Relaxed point defects in YNb2O5N (P1)

Each is one defect in a periodic cell, named by the atoms that it adds and removes. Nearby atoms may have rearranged, and its site needn't be the most stable one. Unless it was free, the lattice is the bulk crystal's, which may come from another functional.

Nb in place of one Y atom (N16Nb33O80Y15, charge +1, atomic moments summing to 0.9 μB), loosely relaxed in r2SCAN:
144
Lattice="-0.1206 -11.3003 0.0096 10.4336 -5.6861 0.0119 0.0152 0.0048 14.8895" pbc="T T T"
Y 5.111 -11.401 0.019
Y 10.352 -11.428 0.022
Y 2.41 -8.729 0.01
Y 7.662 -8.744 0.03
Y 5.147 -5.757 0.011
Y 10.392 -5.783 0.02
Y 2.471 -3.07 0.007
O 9.356 -15.248 1.209
O 1.53 -10.511 1.227
O 6.799 -10.533 1.235
O 4.161 -9.572 1.23
O 9.422 -9.601 1.24
O 1.6 -4.855 1.234
O 6.848 -4.893 1.225
O 4.228 -3.923 1.202
O 6.13 -13.211 1.294
O 3.561 -12.495 1.278
O 8.823 -12.52 1.291
O 6.182 -7.564 1.329
O 0.948 -7.544 1.305
O 3.618 -6.86 1.296
O 8.863 -6.889 1.308
O 0.994 -1.896 1.306
Nb 4.802 -2.655 2.431
Nb 9.918 -13.991 2.451
Nb 7.432 -11.776 2.547
Nb 2.176 -11.74 2.537
Nb 4.73 -8.31 2.468
Nb 9.984 -8.336 2.473
Nb 2.229 -6.102 2.536
Nb 7.45 -6.133 2.553
N 8.269 -13.566 3.519
N 3.162 -2.198 3.528
O 5.674 -12.123 3.556
N 8.337 -7.905 3.558
N 3.127 -7.832 3.604
O 0.493 -6.471 3.564
O 5.715 -6.468 3.61
O 0.56 -0.817 3.563
N 3.075 -10.658 3.814
N 8.34 -10.735 3.845
O 0.467 -9.264 3.825
O 5.73 -9.308 3.805
N 8.407 -5.076 3.802
N 3.127 -5.025 3.812
O 5.769 -3.656 3.782
O 0.505 -3.648 3.875
Nb 7.384 -14.632 4.837
Nb 2.3 -3.263 4.846
Nb 4.715 -11.105 4.93
Nb 7.459 -8.958 4.888
Nb 2.201 -8.904 4.885
Nb 9.991 -11.145 4.963
Nb 4.7 -5.485 5
Nb 10.016 -5.514 4.954
O 6.199 -10.392 6.048
O 6.25 -4.758 6.018
O 3.788 -3.869 5.975
O 8.781 -15.366 6.09
O 6.806 -13.339 6.098
O 0.937 -10.377 6.057
O 8.893 -9.684 6.1
O 3.618 -9.64 6.082
O 6.742 -7.689 6.11
O 1.134 -4.869 6.114
O 1.621 -2.044 6.136
O 9.412 -12.414 6.164
O 4.142 -12.348 6.163
O 1.619 -7.653 6.202
O 9.428 -6.778 6.162
O 3.995 -6.551 6.365
Y 5.257 -2.866 7.334
Y 10.3 -14.277 7.377
Y 2.383 -11.568 7.424
Y 7.645 -11.567 7.415
Y 10.389 -8.569 7.414
Y 5.1 -8.544 7.421
Y 7.66 -5.938 7.412
Nb 2.258 -5.958 7.589
O 8.59 -13.42 8.649
O 3.298 -7.688 8.642
O 8.655 -7.735 8.65
N 0.775 -6.827 8.599
O 3.508 -2.137 8.617
N 5.984 -12.478 8.722
N 6.013 -6.87 8.743
N 1.391 -4.204 8.676
O 9.033 -16.155 8.83
O 9.138 -10.453 8.825
O 3.866 -10.425 8.808
N 1.253 -9.766 8.804
N 6.531 -9.745 8.793
O 3.767 -4.975 8.807
N 6.54 -4.123 8.789
N 0.907 -1.254 8.796
Nb 7.871 -14.698 9.78
Nb 0.183 -11.197 9.824
Nb 5.451 -11.173 9.818
Nb 2.681 -9.027 9.789
Nb 7.943 -9.008 9.793
Nb 0.267 -5.498 9.807
Nb 5.439 -5.537 9.784
Nb 2.734 -3.335 9.777
O 4.45 -3.658 11.016
O 9.584 -15.008 11.112
O 7.133 -10.852 11.081
O 1.854 -10.834 11.099
O 9.705 -9.363 11.083
O 4.409 -9.314 11.104
O 1.9 -5.163 11.075
O 7.141 -5.215 11.089
O 7.055 -13.678 11.313
O 1.852 -7.983 11.292
O 7.134 -8.025 11.345
O 1.939 -2.363 11.312
O 4.476 -12.17 11.375
O 9.738 -12.197 11.36
O 9.778 -6.555 11.393
O 4.534 -6.521 11.4
Nb 5.332 -14.002 12.332
Nb 0.147 -8.34 12.348
Nb 2.794 -11.823 12.429
Nb 8.041 -11.849 12.42
Nb 5.397 -8.34 12.368
Nb 2.842 -6.171 12.413
Nb 8.077 -6.189 12.412
Nb 0.202 -2.681 12.37
O 3.902 -13.296 13.531
O 9.15 -13.304 13.544
O 6.542 -12.574 13.512
O 1.365 -6.904 13.525
O 6.609 -6.917 13.547
O 1.428 -1.256 13.523
O 3.354 -10.561 13.65
O 8.595 -10.584 13.644
O 0.733 -9.593 13.598
O 5.976 -9.599 13.619
O 9.21 -7.661 13.561
O 3.957 -7.626 13.555
O 3.398 -4.903 13.632
O 8.646 -4.931 13.644
O 6.022 -3.957 13.577
O 0.789 -3.941 13.61
Y 7.61 -14.402 14.894

O in place of one N atom (N31Nb64O161Y32, charge +1), relaxed in r2SCAN:
288
Lattice="10.6146 11.2644 -0.0025 15.6806 -5.704 0.0154 5.1715 -5.673 -14.8811" pbc="T T T"
O 19.896 -9.643 -13.671
O 6.836 -4.89 -13.675
O 12.083 -4.909 -13.675
O 17.33 -4.927 -13.666
O 22.575 -4.944 -13.66
O 9.46 -3.959 -13.688
O 14.71 -3.974 -13.685
O 19.955 -3.994 -13.675
O 25.202 -4.013 -13.674
O 12.144 0.741 -13.675
O 17.394 0.724 -13.673
O 22.636 0.704 -13.671
O 27.884 0.687 -13.665
O 25.264 1.639 -13.682
O 14.771 1.674 -13.689
O 20.019 1.658 -13.69
O 11.419 -7.59 -13.599
O 16.668 -7.606 -13.59
O 21.914 -7.625 -13.582
O 14.104 -6.899 -13.613
O 19.352 -6.917 -13.603
O 16.728 -1.958 -13.596
O 21.974 -1.98 -13.59
O 27.222 -1.996 -13.588
O 11.479 -1.942 -13.599
O 14.165 -1.25 -13.615
O 19.412 -1.27 -13.609
O 24.659 -1.287 -13.607
O 8.915 -1.233 -13.617
O 16.79 3.692 -13.604
O 14.225 4.4 -13.619
O 19.471 4.383 -13.622
Nb 10.022 -2.691 -12.455
Nb 15.271 -2.707 -12.45
Nb 15.334 2.942 -12.459
Nb 20.577 2.924 -12.455
Nb 15.21 -8.356 -12.448
Nb 20.457 -8.375 -12.44
Nb 12.707 -6.155 -12.366
Nb 17.955 -6.172 -12.36
Nb 23.202 -6.19 -12.356
Nb 20.518 -2.727 -12.445
Nb 25.766 -2.744 -12.446
Nb 28.509 -0.56 -12.36
Nb 12.771 -0.505 -12.369
Nb 18.015 -0.523 -12.366
Nb 23.262 -0.541 -12.364
Nb 18.077 5.128 -12.371
N 18.817 -7.942 -11.35
N 8.384 -2.254 -11.357
N 13.63 -2.275 -11.362
N 18.878 -2.294 -11.355
N 24.126 -2.311 -11.353
N 24.184 3.341 -11.363
N 13.694 3.376 -11.368
N 18.938 3.36 -11.366
O 10.959 -6.509 -11.344
O 16.21 -6.528 -11.336
O 21.459 -6.545 -11.322
O 11.022 -0.862 -11.345
O 16.269 -0.878 -11.341
O 21.517 -0.898 -11.336
O 26.764 -0.916 -11.334
O 16.331 4.773 -11.349
N 8.363 -5.072 -11.082
N 13.612 -5.094 -11.084
N 18.864 -5.117 -11.07
O 5.756 -3.66 -11.094
O 11.001 -3.682 -11.099
O 16.251 -3.7 -11.094
O 21.495 -3.721 -11.079
N 18.924 0.539 -11.086
N 24.17 0.518 -11.082
N 8.431 0.573 -11.086
N 13.677 0.555 -11.088
O 21.556 1.931 -11.098
O 26.802 1.912 -11.093
O 11.062 1.966 -11.101
O 16.311 1.951 -11.1
N 13.737 6.206 -11.092
Nb 17.922 -9.003 -10.037
Nb 9.996 -5.511 -9.958
Nb 15.239 -5.529 -9.956
Nb 23.238 -3.368 -10.035
Nb 7.493 -3.309 -10.037
Nb 12.739 -3.329 -10.037
Nb 17.986 -3.349 -10.033
Nb 10.062 0.138 -9.965
Nb 15.305 0.121 -9.956
Nb 20.55 0.105 -9.956
Nb 25.796 0.082 -9.951
Nb 12.805 2.319 -10.047
Nb 18.049 2.303 -10.041
Nb 23.295 2.284 -10.039
Nb 15.364 5.767 -9.966
Nb 20.489 -5.546 -9.944
O 11.464 -4.764 -8.853
O 22.021 0.85 -8.852
O 11.526 0.886 -8.858
O 16.775 0.868 -8.854
O 16.826 6.522 -8.85
O 17.298 -7.741 -8.773
O 16.711 -4.785 -8.849
O 21.96 -4.801 -8.827
O 8.887 -4.055 -8.81
O 14.136 -4.072 -8.81
O 19.382 -4.093 -8.796
O 6.86 -2.056 -8.755
O 12.1 -2.07 -8.78
O 17.355 -2.088 -8.776
O 22.609 -2.104 -8.775
O 27.266 0.829 -8.848
O 24.69 1.54 -8.809
O 8.945 1.584 -8.807
O 14.199 1.578 -8.814
O 19.445 1.56 -8.812
O 22.663 3.545 -8.783
O 12.171 3.582 -8.79
O 17.416 3.566 -8.786
O 14.789 4.507 -8.755
O 20.036 4.489 -8.751
O 14.256 7.227 -8.819
O 14.671 -6.794 -8.745
O 19.926 -6.811 -8.725
O 19.978 -1.161 -8.744
O 25.221 -1.181 -8.739
O 9.479 -1.122 -8.746
O 14.727 -1.144 -8.747
Y 18.146 -5.976 -7.49
Y 12.915 -5.944 -7.478
Y 15.67 -2.953 -7.508
Y 20.925 -2.958 -7.523
Y 5.157 -2.94 -7.531
Y 10.418 -2.937 -7.506
Y 7.746 -0.271 -7.508
Y 12.969 -0.296 -7.48
Y 18.218 -0.311 -7.477
Y 23.467 -0.321 -7.476
Y 10.493 2.715 -7.526
Y 15.734 2.698 -7.512
Y 20.981 2.677 -7.509
Y 26.223 2.656 -7.508
Y 18.28 5.339 -7.485
Y 13.033 5.357 -7.486
O 3.478 -2.064 -6.256
O 8.635 -2.083 -6.259
O 13.929 -2.113 -6.263
O 19.187 -2.146 -6.262
O 8.747 3.548 -6.264
O 13.993 3.537 -6.267
O 19.241 3.518 -6.265
O 24.491 3.5 -6.26
N 16.51 -6.898 -6.159
N 21.82 -1.275 -6.157
O 6.044 -1.162 -6.216
N 11.299 -1.225 -6.171
N 16.565 -1.246 -6.161
N 11.371 4.427 -6.177
N 16.622 4.421 -6.175
N 21.876 4.385 -6.166
O 19.645 -4.875 -6.061
O 9.154 -4.821 -6.087
O 14.402 -4.836 -6.08
N 17.067 -4.154 -6.103
N 11.81 -4.135 -6.102
O 9.184 0.83 -6.075
O 14.451 0.814 -6.083
O 19.703 0.79 -6.078
O 24.949 0.778 -6.076
N 6.609 1.512 -6.091
N 11.862 1.517 -6.107
N 17.117 1.499 -6.102
N 22.364 1.475 -6.1
O 14.515 6.475 -6.094
N 11.934 7.173 -6.115
N 17.162 7.183 -6.094
Nb 15.974 -5.579 -5.077
Nb 8.003 -3.397 -5.115
Nb 13.235 -3.391 -5.119
Nb 18.464 -3.395 -5.108
Nb 10.782 0.098 -5.086
Nb 16.029 0.077 -5.083
Nb 21.281 0.052 -5.082
Nb 5.51 0.18 -5.073
Nb 18.543 2.242 -5.12
Nb 23.786 2.226 -5.118
Nb 8.058 2.294 -5.111
Nb 13.291 2.262 -5.126
Nb 10.848 5.748 -5.091
Nb 16.089 5.733 -5.085
Nb 21.349 5.701 -5.08
Nb 13.353 7.921 -5.132
O 4.582 1.933 -3.851
O 12.416 -5.232 -3.809
O 17.667 -5.244 -3.81
O 9.713 -3.702 -3.789
O 14.956 -3.713 -3.792
O 7.165 0.442 -3.807
O 12.463 0.42 -3.813
O 17.715 0.399 -3.808
O 22.96 0.381 -3.805
O 15.006 1.939 -3.796
O 20.26 1.91 -3.791
O 25.505 1.901 -3.79
O 9.744 1.96 -3.805
O 12.534 6.077 -3.823
O 17.78 6.055 -3.816
O 15.069 7.597 -3.802
O 7.158 -2.353 -3.604
O 12.422 -2.39 -3.567
O 17.676 -2.414 -3.554
O 4.604 -0.86 -3.555
O 17.729 3.24 -3.568
O 22.979 3.221 -3.561
O 7.239 3.273 -3.572
O 12.477 3.261 -3.573
O 12.547 8.915 -3.575
O 20.33 -0.956 -3.509
O 9.823 -0.898 -3.518
O 15.087 -0.918 -3.505
O 15.145 4.735 -3.515
O 20.393 4.709 -3.511
O 25.646 4.697 -3.505
O 9.895 4.75 -3.521
Nb 10.817 8.579 -2.553
Nb 10.7 -2.719 -2.538
Nb 15.938 -2.738 -2.531
Nb 13.391 -0.565 -2.483
Nb 18.638 -0.584 -2.478
Nb 2.894 -0.532 -2.487
Nb 8.142 -0.548 -2.488
Nb 10.756 2.934 -2.547
Nb 16.003 2.911 -2.543
Nb 21.253 2.889 -2.539
Nb 5.511 2.95 -2.541
Nb 23.948 5.046 -2.476
Nb 8.208 5.107 -2.487
Nb 13.452 5.086 -2.489
Nb 18.701 5.061 -2.481
Nb 16.075 8.558 -2.55
O 9.26 -2 -1.351
O 6.67 -1.279 -1.37
O 11.912 -1.292 -1.361
O 17.165 -1.313 -1.355
O 9.328 3.647 -1.351
O 17.223 4.336 -1.361
O 22.471 4.319 -1.357
O 6.726 4.369 -1.372
O 11.972 4.356 -1.369
O 14.643 9.288 -1.371
O 12.039 10.011 -1.371
O 13.888 -4.949 -1.25
O 11.271 -3.979 -1.288
O 16.518 -4.001 -1.285
O 19.762 -2.053 -1.343
O 14.513 -2.02 -1.337
O 3.461 0.742 -1.278
O 8.695 0.72 -1.269
O 13.946 0.701 -1.256
O 19.199 0.678 -1.251
O 16.579 1.649 -1.292
O 21.829 1.629 -1.287
O 6.086 1.689 -1.301
O 11.327 1.671 -1.299
O 14.574 3.63 -1.348
O 19.824 3.607 -1.342
O 25.075 3.593 -1.338
O 19.257 6.331 -1.259
O 8.764 6.372 -1.262
O 14.011 6.353 -1.265
O 11.396 7.32 -1.301
O 16.649 7.297 -1.307
Y 12.97 -3.118 0
Y 5.222 -0.112 -0.007
Y 10.468 -0.127 -0.003
Y 15.714 -0.145 0
Y 13.032 2.533 -0.007
Y 18.278 2.514 -0.004
Y 2.532 2.568 -0.01
Y 7.787 2.553 -0.006
Y 5.284 5.541 -0.007
Y 10.532 5.523 -0.007
Y 15.774 5.499 -0.006
Y 21.022 5.484 -0.003
Y 7.846 8.202 -0.016
Y 13.095 8.183 -0.015
Y 18.341 8.162 -0.005
Y 10.586 11.172 -0.011

Y in place of one Nb atom (N32Nb63O160Y33, charge -2), loosely relaxed in r2SCAN:
288
Lattice="10.6146 11.2644 -0.0025 15.6806 -5.704 0.0154 5.1715 -5.673 -14.8811" pbc="T T T"
O 19.898 -9.63 -13.674
O 6.836 -4.88 -13.671
O 12.078 -4.907 -13.673
O 17.333 -4.913 -13.677
O 22.579 -4.941 -13.664
O 9.465 -3.954 -13.686
O 14.715 -3.968 -13.682
O 19.958 -3.983 -13.683
O 25.202 -4.012 -13.678
O 12.142 0.741 -13.681
O 17.383 0.731 -13.671
O 27.895 0.69 -13.668
O 25.274 1.637 -13.669
O 14.77 1.68 -13.692
O 19.989 1.677 -13.651
O 11.424 -7.586 -13.564
O 16.677 -7.602 -13.591
O 21.917 -7.617 -13.589
O 14.125 -6.87 -13.587
O 19.358 -6.902 -13.612
O 16.735 -1.951 -13.601
O 21.989 -1.978 -13.572
O 27.226 -2 -13.589
O 11.488 -1.944 -13.601
O 19.418 -1.256 -13.604
O 24.664 -1.284 -13.592
O 8.923 -1.226 -13.618
O 14.174 -1.239 -13.617
O 22.647 0.721 -13.563
O 16.793 3.703 -13.6
O 14.225 4.402 -13.622
O 19.492 4.415 -13.569
Nb 15.207 -8.345 -12.455
Nb 10.028 -2.689 -12.458
Nb 15.278 -2.697 -12.457
Nb 20.516 -2.716 -12.451
Nb 15.336 2.948 -12.463
Nb 20.461 -8.363 -12.443
Nb 17.954 -6.158 -12.374
Nb 23.205 -6.188 -12.359
Nb 12.705 -6.149 -12.372
Nb 25.767 -2.746 -12.447
Nb 28.507 -0.56 -12.36
Nb 12.773 -0.505 -12.376
Nb 18.024 -0.51 -12.375
Nb 20.577 2.938 -12.436
Nb 18.076 5.143 -12.36
Nb 23.266 -0.557 -12.329
N 18.819 -7.929 -11.366
N 8.386 -2.253 -11.368
N 13.635 -2.272 -11.367
N 18.878 -2.286 -11.353
N 24.184 3.341 -11.353
N 13.694 3.374 -11.371
O 10.967 -6.498 -11.316
O 16.217 -6.518 -11.336
O 21.458 -6.54 -11.334
N 24.144 -2.324 -11.331
O 11.026 -0.858 -11.349
O 16.274 -0.871 -11.344
O 21.513 -0.904 -11.312
O 26.762 -0.915 -11.335
N 18.932 3.374 -11.341
O 16.324 4.781 -11.348
N 8.371 -5.065 -11.079
N 13.616 -5.093 -11.08
N 18.862 -5.106 -11.085
O 5.762 -3.653 -11.108
O 11.006 -3.675 -11.095
O 16.251 -3.693 -11.099
O 21.497 -3.715 -11.093
N 18.922 0.544 -11.078
N 8.43 0.572 -11.091
N 13.679 0.553 -11.093
O 21.549 1.944 -11.068
O 26.801 1.918 -11.104
O 11.069 1.963 -11.109
O 16.308 1.957 -11.099
N 13.736 6.211 -11.11
N 24.168 0.515 -11.049
Nb 17.92 -8.984 -10.048
Nb 15.242 -5.53 -9.953
Nb 20.487 -5.541 -9.952
Nb 23.23 -3.371 -10.022
Nb 7.496 -3.303 -10.036
Nb 12.748 -3.332 -10.045
Nb 17.988 -3.343 -10.038
Nb 10.06 0.138 -9.965
Nb 15.308 0.124 -9.961
Nb 12.804 2.318 -10.049
Nb 18.045 2.308 -10.034
Nb 23.3 2.288 -10.029
Nb 15.36 5.784 -9.965
Nb 9.994 -5.506 -9.944
Nb 20.547 0.112 -9.945
Nb 25.797 0.083 -9.945
O 11.475 -4.762 -8.851
O 16.716 -4.781 -8.855
O 27.275 0.838 -8.862
O 11.531 0.879 -8.861
O 16.773 0.869 -8.853
O 16.839 6.52 -8.863
O 14.272 7.261 -8.875
O 17.291 -7.732 -8.782
O 21.961 -4.805 -8.846
O 14.142 -4.069 -8.809
O 19.387 -4.084 -8.811
O 8.896 -4.04 -8.81
O 12.118 -2.066 -8.79
O 17.355 -2.083 -8.779
O 22.599 -2.11 -8.767
O 6.858 -2.045 -8.785
O 9.486 -1.128 -8.762
O 14.732 -1.141 -8.753
O 22.02 0.851 -8.839
O 24.699 1.548 -8.798
O 8.951 1.589 -8.816
O 14.2 1.582 -8.819
O 19.442 1.568 -8.801
O 22.665 3.55 -8.77
O 12.154 3.573 -8.801
O 17.411 3.57 -8.779
O 14.778 4.512 -8.771
O 14.672 -6.792 -8.741
O 19.915 -6.807 -8.747
O 19.974 -1.154 -8.736
O 25.223 -1.178 -8.732
O 20.032 4.5 -8.735
Y 18.163 -5.962 -7.467
Y 12.92 -5.943 -7.466
Y 15.675 -2.955 -7.507
Y 20.911 -2.973 -7.49
Y 5.166 -2.933 -7.497
Y 10.446 -2.938 -7.515
Y 7.727 -0.28 -7.476
Y 12.977 -0.292 -7.478
Y 18.219 -0.307 -7.471
Y 23.462 -0.328 -7.468
Y 26.243 2.648 -7.488
Y 10.482 2.705 -7.507
Y 15.734 2.713 -7.504
Y 20.98 2.685 -7.504
Y 18.264 5.347 -7.453
Y 13.007 5.355 -7.49
O 3.442 -2.055 -6.288
O 8.717 -2.084 -6.303
O 13.942 -2.112 -6.266
O 19.171 -2.128 -6.251
O 13.989 3.541 -6.274
O 19.242 3.529 -6.265
O 24.496 3.504 -6.262
O 8.736 3.553 -6.271
O 14.546 6.502 -6.285
N 16.514 -6.903 -6.152
N 21.799 -1.254 -6.162
N 6.076 -1.207 -6.16
N 11.329 -1.228 -6.165
N 16.559 -1.238 -6.168
N 11.368 4.392 -6.179
N 16.599 4.423 -6.173
N 21.881 4.384 -6.158
O 9.17 -4.818 -6.091
O 14.405 -4.832 -6.071
O 19.651 -4.836 -6.085
N 17.056 -4.154 -6.111
N 11.822 -4.139 -6.105
O 9.214 0.832 -6.085
O 14.459 0.82 -6.091
O 19.696 0.806 -6.079
O 24.931 0.786 -6.084
N 6.627 1.54 -6.114
N 11.879 1.508 -6.111
N 17.119 1.502 -6.107
N 22.357 1.486 -6.098
N 11.938 7.115 -6.122
N 17.195 7.167 -6.088
Nb 15.987 -5.58 -5.064
Nb 13.238 -3.386 -5.119
Nb 18.473 -3.417 -5.114
Nb 8.036 -3.339 -5.12
Nb 5.537 0.109 -5.073
Nb 10.791 0.091 -5.079
Nb 16.031 0.085 -5.084
Nb 21.272 0.069 -5.079
Nb 23.777 2.242 -5.115
Nb 8.043 2.275 -5.123
Nb 13.292 2.269 -5.124
Nb 18.532 2.262 -5.118
Nb 10.834 5.735 -5.121
Nb 21.342 5.706 -5.077
Nb 16.032 5.789 -5.136
Nb 13.359 7.945 -5.123
O 14.827 7.355 -3.954
O 12.406 -5.221 -3.806
O 17.626 -5.223 -3.797
O 9.76 -3.698 -3.809
O 14.954 -3.71 -3.787
O 20.205 -3.706 -3.796
O 12.487 0.425 -3.817
O 17.718 0.413 -3.81
O 22.954 0.393 -3.803
O 7.214 0.464 -3.805
O 15.012 1.926 -3.798
O 20.245 1.926 -3.793
O 25.471 1.901 -3.79
O 9.782 1.97 -3.804
O 12.431 6.037 -3.786
O 17.708 6.118 -3.764
O 12.447 -2.382 -3.561
O 17.676 -2.396 -3.56
O 7.411 -2.294 -3.616
O 4.478 -0.845 -3.603
O 22.952 3.238 -3.566
O 7.237 3.29 -3.573
O 12.494 3.259 -3.573
O 17.724 3.256 -3.572
O 12.484 8.929 -3.594
O 9.897 -0.877 -3.485
O 15.099 -0.917 -3.507
O 20.334 -0.922 -3.5
O 9.881 4.748 -3.523
O 15.156 4.698 -3.533
O 20.349 4.719 -3.523
O 25.602 4.691 -3.524
Nb 10.77 2.949 -2.551
Y 16.063 8.481 -2.612
Nb 10.797 8.584 -2.557
Nb 10.713 -2.709 -2.533
Nb 15.954 -2.736 -2.54
Nb 8.143 -0.563 -2.485
Nb 13.405 -0.559 -2.484
Nb 18.64 -0.575 -2.48
Nb 15.997 2.92 -2.548
Nb 21.228 2.907 -2.534
Nb 5.514 2.956 -2.548
Nb 8.208 5.107 -2.496
Nb 13.484 5.133 -2.512
Nb 18.666 5.111 -2.476
Nb 23.936 5.054 -2.473
Nb 2.895 -0.517 -2.445
O 17.172 -1.305 -1.353
O 14.584 3.648 -1.351
O 22.457 4.327 -1.356
O 6.736 4.377 -1.364
O 12.002 4.378 -1.375
O 11.955 10.042 -1.394
O 11.304 -3.973 -1.286
O 16.517 -3.984 -1.272
O 9.317 -1.99 -1.321
O 14.533 -2.011 -1.338
O 19.773 -2.02 -1.332
O 6.734 -1.254 -1.323
O 11.946 -1.286 -1.35
O 8.725 0.735 -1.265
O 13.958 0.713 -1.258
O 19.196 0.692 -1.252
O 3.455 0.806 -1.275
O 21.82 1.638 -1.291
O 6.087 1.692 -1.299
O 11.348 1.687 -1.299
O 16.578 1.653 -1.292
O 19.821 3.619 -1.337
O 25.038 3.592 -1.345
O 9.342 3.662 -1.342
O 17.245 4.313 -1.346
O 19.334 6.331 -1.263
O 8.761 6.375 -1.264
O 14.029 6.399 -1.276
O 11.387 7.337 -1.294
O 14.539 9.398 -1.288
O 13.895 -4.943 -1.25
O 16.745 7.182 -1.117
Y 12.98 -3.105 -0.005
Y 5.211 -0.132 -0.043
Y 10.465 -0.119 -0.028
Y 15.721 -0.135 -0.007
Y 7.796 2.539 -0.027
Y 18.275 2.522 -0.012
Y 2.545 2.58 -0.016
Y 13.043 2.557 -0.026
Y 5.283 5.54 -0.02
Y 10.541 5.528 -0.027
Y 21.03 5.49 0.004
Y 15.826 5.562 -0.013
Y 18.312 8.141 -0.025
Y 7.841 8.2 -0.023
Y 13.097 8.217 -0.034
Y 10.581 11.184 -0.007
